Relaxed surfaces of Gd2S3 (Pnma)

Miller indices refer to the conventional cell with roughly a = 7.3 Å, b = 3.9 Å, c = 15.3 Å. A slab's termination, or an adsorbate's site, needn't be the most stable one. Unless it was free, the lattice is the bulk crystal's, which may come from another functional.

A (111) slab (32 Gd and 48 S atoms), relaxed in r2SCAN:
80
Lattice="8.3618 0 0 1.8556 15.7036 0 0 0 28.5427" pbc="T T F"
S 6.572 8.039 7.432
S 1.651 1.635 7.701
S 7.864 14.897 7.844
Gd 7.249 5.667 8.368
S 2.475 10.095 8.521
S 3.497 13.544 8.49
S 4.632 4.948 8.71
Gd 4.147 7.712 8.929
Gd 9.326 12.886 8.924
Gd 5.303 15.517 8.961
Gd 7.612 0.988 9.179
S 1.527 6.475 9.303
Gd 8.489 8.945 9.336
Gd 2.396 3.439 9.507
S 7.156 11.317 9.617
S 7.901 3.619 10.121
S 4.895 1.83 10.237
Gd 4.381 11.554 10.174
S 6.422 7.012 10.452
S 1.417 1.074 10.859
S 8.955 14.628 11.055
S 5.55 13.95 11.294
S 3.849 8.791 11.434
Gd 5.605 4.515 11.499
S 2.171 12.091 11.594
S 2.797 4.158 12.122
S 8.772 9.233 12.057
Gd 2.028 6.859 12.311
Gd 7.765 12.165 12.271
Gd 3.105 14.622 12.461
Gd 5.276 0.319 12.626
Gd 0.523 2.741 12.883
Gd 6.346 8.19 12.852
S 8.033 5.64 13.035
S 5.509 10.841 13.025
S 6.062 2.834 13.609
S 4.53 6.209 13.655
Gd 2.736 10.427 13.657
S 2.925 1.043 13.832
S 7.796 0.313 14.091
S 7.072 13.852 14.449
S 3.581 13.121 14.708
Gd 3.77 3.739 14.886
S 1.977 7.956 14.885
S 8.806 11.331 14.931
S 0.998 3.325 15.515
S 6.835 8.525 15.506
Gd 8.523 5.975 15.69
Gd 5.984 11.423 15.659
Gd 9.593 13.846 15.917
Gd 5.258 15.247 16.082
Gd 4.479 7.306 16.232
Gd 7.105 2 16.273
S 3.71 10.007 16.418
S 6.097 4.932 16.485
S 4.336 2.074 16.946
Gd 9.263 9.651 17.043
S 2.658 5.373 17.105
S 0.957 0.214 17.247
S 7.77 15.241 17.486
S 5.091 13.091 17.681
S 8.448 7.155 18.089
S 1.611 12.335 18.303
Gd 2.128 2.61 18.371
S 6.968 10.546 18.419
S 7.714 2.848 18.924
Gd 4.111 10.725 19.034
Gd 6.381 5.22 19.207
S 4.979 7.688 19.235
Gd 7.255 13.177 19.363
Gd 5.545 1.277 19.622
Gd 2.36 6.453 19.612
Gd 3.06 14.351 19.582
S 1.876 9.217 19.83
S 4.032 4.069 20.02
S 3.012 0.618 20.051
Gd 7.62 8.499 20.174
S 8.862 14.969 20.699
S 4.857 12.529 20.84
S 8.298 6.125 21.108

A (100) slab (16 Gd and 24 S atoms), relaxed in r2SCAN:
40
Lattice="3.939 0 0 0 15.3143 0 0 0 29.9734" pbc="T T F"
S 0.985 9.801 7.879
S 2.954 14.23 8.391
S 0.985 3.091 8.599
Gd 0.985 12.293 8.946
Gd 2.954 8.552 9.279
Gd 0.985 0.626 9.616
S 0.985 6.534 9.727
Gd 2.954 4.3 9.997
S 2.954 11.091 10.44
S 2.954 1.588 11.256
S 0.985 13.671 11.481
S 2.954 8.552 12.162
S 0.985 4.359 12.27
Gd 0.985 10.731 12.477
Gd 2.954 14.635 13.101
Gd 0.985 6.94 13.227
Gd 2.954 3.16 13.827
S 0.985 1.054 14.046
S 2.954 11.917 13.984
S 2.954 6.031 14.91
S 0.985 9.281 15.069
S 2.954 14.26 15.925
S 0.985 3.395 15.987
Gd 0.985 12.154 16.142
Gd 2.954 8.375 16.757
Gd 0.985 0.679 16.87
Gd 2.954 4.579 17.494
S 2.954 10.96 17.702
S 0.985 6.757 17.811
S 2.954 1.641 18.491
S 0.985 13.727 18.717
S 0.985 4.22 19.533
Gd 0.985 11.017 19.971
S 2.954 8.778 20.231
Gd 2.954 14.687 20.356
Gd 0.985 6.76 20.689
Gd 2.954 3.02 21.027
S 2.954 12.221 21.373
S 0.985 1.083 21.583
S 2.954 5.514 22.091

A (101) slab (16 Gd and 24 S atoms), relaxed in r2SCAN:
40
Lattice="3.939 0 0 0 16.998 0 0 0 29.52" pbc="T T F"
Gd 0.985 8.288 8.274
S 2.954 6.333 8.412
S 2.954 10.126 8.385
S 2.954 13.346 9.264
Gd 0.985 15.159 10.007
Gd 0.985 11.465 10.194
Gd 0.985 5.405 10.317
S 0.985 2.816 10.413
S 2.954 16.781 10.733
S 0.985 8.36 10.889
Gd 2.954 2.384 12.208
S 2.954 5.426 12.157
S 2.954 11.029 12.16
S 0.985 13.924 12.328
Gd 2.954 8.245 12.802
S 0.985 0.538 13.428
Gd 2.954 15.599 13.414
S 0.985 3.508 14.267
Gd 0.985 11.845 14.277
S 0.985 7.138 14.434
S 2.954 9.861 15.087
Gd 2.954 5.154 15.243
S 2.954 13.49 15.254
Gd 0.985 1.398 16.107
S 2.954 16.46 16.093
Gd 0.985 8.754 16.719
S 2.954 3.074 17.193
Gd 0.985 14.614 17.312
S 0.985 5.97 17.36
S 0.985 11.573 17.365
S 2.954 8.639 18.631
S 0.985 0.216 18.788
S 2.954 14.182 19.107
Gd 2.954 11.592 19.203
Gd 2.954 5.532 19.326
Gd 2.954 1.838 19.513
S 0.985 3.652 20.257
S 0.985 6.871 21.135
S 0.985 10.663 21.109
Gd 2.954 8.709 21.246

A (001) slab (16 Gd and 24 S atoms), relaxed in r2SCAN with the first 20 atoms held:
40
Lattice="7.3758 0 0 0 7.8781 0 0 0 30.6943" pbc="T T F"
Gd 2.648 0.985 12.478
Gd 2.648 4.924 12.478
S 4.799 2.954 12.691
S 4.799 6.893 12.691
S 1.111 2.954 13.648
S 1.111 6.893 13.648
Gd 6.336 0.985 13.86
Gd 6.336 4.924 13.86
S 3.609 0.985 15.347
S 3.609 4.924 15.347
S 6.457 2.954 15.96
S 6.457 6.893 15.96
Gd 1.96 2.954 16.342
Gd 1.96 6.893 16.342
Gd 5.416 0.985 17.653
Gd 5.416 4.924 17.653
S 0.919 0.985 18.035
S 0.919 4.924 18.035
S 3.767 2.954 18.648
S 3.767 6.893 18.648
S 0.484 2.954 7.651
S 4.589 0.92 8.201
S 4.589 4.988 8.201
Gd 1.963 1.125 8.81
Gd 1.963 4.783 8.81
Gd 5.729 2.954 9.629
Gd 5.405 6.893 9.931
S 2.867 2.954 10.443
S 2.684 6.893 10.412
S 7.322 0.943 10.82
S 7.322 4.965 10.82
Gd 1.029 2.954 19.994
S 6.225 1.142 20.397
S 6.225 4.767 20.397
Gd 0.784 6.893 20.744
Gd 4.422 2.954 21.202
Gd 4.539 6.893 21.339
S 2.545 1.032 21.575
S 2.545 4.876 21.575
S 6.63 6.893 22.851

A (013) slab (32 Gd and 48 S atoms), relaxed in r2SCAN:
80
Lattice="7.3758 0 0 0 19.3435 0 0 0 27.3969" pbc="T T F"
S 6.926 0.904 7.8
S 4.138 10.576 7.8
S 0.986 3.848 7.857
S 2.702 13.52 7.857
Gd 2.182 1.67 8.718
S 0.997 8.6 8.669
Gd 1.506 11.342 8.718
S 2.691 18.272 8.669
Gd 5.556 8.603 8.826
Gd 5.508 18.274 8.826
S 6.196 5.882 9.103
S 4.868 15.553 9.103
Gd 1.607 6.015 9.287
Gd 2.08 15.687 9.287
Gd 6.211 3.018 9.459
Gd 4.853 12.69 9.459
S 3.518 4.083 10.173
S 0.17 13.755 10.173
S 4.588 0.856 10.418
S 6.476 10.527 10.418
S 3.782 7.987 10.774
S 7.282 17.659 10.774
S 0.983 1.519 11.02
S 2.705 11.19 11.02
Gd 5.388 5.973 11.711
Gd 1.147 9.026 11.693
Gd 5.676 15.645 11.711
Gd 2.541 18.698 11.693
S 0.928 6.206 11.901
S 2.76 15.878 11.901
S 6.422 3.443 12.301
S 4.642 13.115 12.301
Gd 1.994 3.681 12.49
Gd 1.694 13.353 12.49
Gd 6.226 0.558 12.616
Gd 4.838 10.23 12.616
S 6.337 8.055 13.398
S 4.727 17.726 13.398
S 3.631 1.721 13.536
S 0.057 11.392 13.536
S 3.745 5.499 13.862
S 7.318 15.171 13.862
S 2.649 8.837 13.999
S 1.039 18.508 13.999
Gd 1.15 6.662 14.781
Gd 2.538 16.334 14.781
Gd 5.382 3.538 14.907
Gd 5.682 13.21 14.907
S 0.954 3.776 15.096
S 2.734 13.448 15.096
S 6.448 1.013 15.497
S 4.616 10.685 15.497
Gd 1.988 1.246 15.686
Gd 4.835 7.865 15.703
Gd 1.7 10.918 15.686
Gd 6.229 17.537 15.703
S 6.393 5.701 16.377
S 4.671 15.373 16.377
S 0.095 8.903 16.622
S 3.593 18.575 16.622
S 2.788 6.364 16.979
S 0.9 16.035 16.979
S 3.858 3.136 17.224
S 7.205 12.808 17.224
Gd 1.166 4.201 17.938
Gd 2.522 13.873 17.938
Gd 5.769 1.204 18.11
Gd 5.295 10.876 18.11
S 1.18 1.338 18.294
S 2.508 11.009 18.294
Gd 1.868 8.288 18.571
Gd 1.82 17.96 18.571
Gd 5.194 5.549 18.679
S 4.685 8.291 18.728
Gd 5.87 15.221 18.679
S 6.379 17.963 18.728
S 6.391 3.372 19.54
S 4.673 13.043 19.54
S 0.45 6.315 19.597
S 3.238 15.987 19.597

A (113) slab (32 Gd and 48 S atoms), relaxed in r2SCAN:
80
Lattice="8.3618 0 0 -2.795 18.5252 0 0 0 28.338" pbc="T T F"
S 0.842 18.473 7.754
S 7.346 2.337 8.193
S 2.441 3.049 8.238
Gd 0.961 0.431 8.362
S 4.595 17.005 8.575
Gd 4.816 2.001 9.13
S 1.242 13.853 9.193
Gd 1.964 16.617 9.241
S 5.366 10.64 9.574
Gd -0.739 12.052 9.66
Gd 0.633 3.449 10.107
S 6.036 14.118 10.181
S 1.528 10.471 10.298
Gd 3.672 12.744 10.27
S -0.463 16.895 10.626
S 5.463 0.138 11.046
S 0.551 0.894 11.048
S 6.474 7.24 11.024
Gd 0.801 8.019 11.036
Gd 5.16 16.647 11.177
S 6.501 3.874 11.423
S 3.157 3.005 11.51
Gd 4.269 5.547 11.464
S 2.86 15.123 11.569
S 1.369 5.551 11.868
Gd 0.035 14.672 11.997
Gd 5.678 9.738 12.105
S -0.794 11.858 12.347
Gd 3.083 0.381 12.38
S 3.315 8.333 12.463
S 4.078 12.066 12.862
Gd 7.044 1.563 12.996
Gd 1.713 10.793 13.159
S -0.153 8.674 13.364
Gd 7.388 5.884 13.459
S 6.093 14.947 13.568
S 0.87 16.703 13.95
S 4.319 17.461 13.948
S 4.543 5.29 14.013
Gd 2.259 3.668 14.134
Gd 3.309 14.857 14.204
S 1.024 13.234 14.327
S 1.248 1.064 14.39
S 4.698 1.822 14.388
S -0.526 3.578 14.771
Gd -1.821 12.641 14.88
S 5.721 9.851 14.975
Gd 3.853 7.732 15.179
Gd -1.477 16.962 15.342
S 1.489 6.459 15.477
S 2.253 10.191 15.875
S 6.361 6.667 15.992
Gd 2.485 18.144 15.958
Gd -0.11 8.787 16.233
Gd 5.531 3.852 16.341
S 4.199 12.974 16.471
S 2.706 3.403 16.77
S 2.411 15.52 16.827
Gd 1.299 12.979 16.876
S -0.933 14.653 16.918
Gd 0.407 1.879 17.161
Gd 4.767 10.506 17.302
S -0.906 11.285 17.315
S 5.017 17.632 17.289
S 0.105 18.388 17.292
S 6.03 1.63 17.713
S 4.038 8.053 18.041
Gd 1.896 5.783 18.069
S -0.468 4.408 18.157
Gd 4.934 15.077 18.233
Gd 6.306 6.472 18.679
S 0.201 7.885 18.765
Gd 3.603 1.908 19.097
S 4.326 4.672 19.146
Gd 0.75 16.523 19.207
S 0.972 1.519 19.763
Gd 4.604 18.095 19.974
S 3.125 15.475 20.1
S -1.781 16.189 20.147
S 4.723 0.052 20.585

A (112) slab (32 Gd and 48 S atoms), relaxed in r2SCAN with the first 29 atoms held:
80
Lattice="8.3618 0 0 3.7112 16.8172 0 0 0 28.9093" pbc="T T F"
Gd 10.085 10.418 11.931
Gd 3.258 14.521 12.241
S 8.238 8.362 12.367
S 9.336 13.038 12.68
Gd 3.121 0.099 12.971
Gd 7.418 5.708 13.133
Gd 6.511 12.545 13.252
Gd 7.097 1.337 13.413
S 4.593 5.215 13.705
S 5.69 9.891 14.018
Gd 2.309 3.732 14.144
Gd 3.844 7.835 14.454
S 10.611 10.286 14.632
S 4.715 1.846 14.699
S 4.227 13.191 14.658
S 10.799 15.692 14.743
S 1.274 1.125 14.806
S 7.358 14.971 14.85
S 7.846 3.626 14.891
S 1.461 6.531 14.917
Gd 8.229 8.983 15.095
Gd 9.764 13.085 15.405
S 6.383 6.926 15.531
S 7.48 11.602 15.844
Gd 4.976 15.48 16.136
Gd 5.562 4.272 16.297
Gd 4.655 11.11 16.416
Gd 8.952 16.719 16.577
S 2.737 3.78 16.869
S 9.382 12.77 7.705
Gd 7.487 11.089 8.29
S 5.823 13.336 8.266
S 7.9 1.276 8.523
S 5.189 9.711 8.476
Gd 3.492 11.935 8.745
S 7.384 16.608 8.724
S 3.414 3.725 8.874
Gd 4.848 15.856 9.138
S 9.766 9.572 9.166
Gd 5.376 1.594 9.698
S 11.049 14.44 9.677
Gd 8.285 14.275 9.849
Gd 1.085 2.724 10.197
Gd 9.249 7.239 10.229
S 6.547 6.574 10.456
S 7.494 11.361 10.942
Gd 4.293 5.022 10.982
Gd 5.662 9.252 11.061
S 6.729 3.337 11.441
S 4.046 11.651 11.418
S 0.638 0.364 11.634
S 6.029 14.597 11.571
S 3.311 7.891 11.663
S 9.28 16.504 11.713
S 3.274 2.506 11.846
S 1.371 5.04 11.766
S 3.809 8.44 16.992
Gd 8.759 2.332 17.276
Gd 1.646 6.254 17.618
S 8.858 14.303 17.796
S 2.786 0.225 17.892
S 10.713 11.598 17.964
S 11.453 16.467 17.957
S 5.987 2.285 18.135
S 7.579 5.183 18.184
Gd 6.134 7.513 18.243
S 8.724 8.724 18.171
S 5.374 13.452 18.198
Gd 7.873 11.69 18.552
S 5.596 10.109 19.142
Gd 3.006 9.254 19.29
Gd 3.578 2.19 19.383
Gd 11.071 13.952 19.355
S 3.662 6.646 19.591
Gd 6.897 15.075 19.897
S 0.991 2.556 19.978
Gd 7.473 0.731 20.375
S 8.655 13.072 20.735
S 4.783 0.341 20.904
S 4.275 15.426 21.069

A (001) slab (8 Gd and 12 S atoms, net moment 0.5 μB), relaxed in r2SCAN with the first 7 atoms held:
20
Lattice="3.939 0 0 0 7.3758 0 0 0 29.2068" pbc="T T F"
Gd 0.985 5.648 12.864
S 0.985 2.769 13.247
S 2.954 7.297 13.86
Gd 2.954 2.648 15.347
S 0.985 4.799 15.559
S 0.985 1.111 16.516
Gd 2.954 6.336 16.728
S 2.954 6.284 7.659
Gd 0.985 0.801 8.082
S 2.954 2.693 8.318
Gd 0.985 4.711 9.021
S 0.985 0.113 10.59
S 2.954 4.575 11.039
Gd 2.954 1.772 11.667
S 2.954 3.573 18.108
S 0.985 6.38 18.696
Gd 0.985 1.919 19.418
Gd 2.954 5.341 20.393
S 2.954 0.719 20.829
S 0.985 3.859 21.361
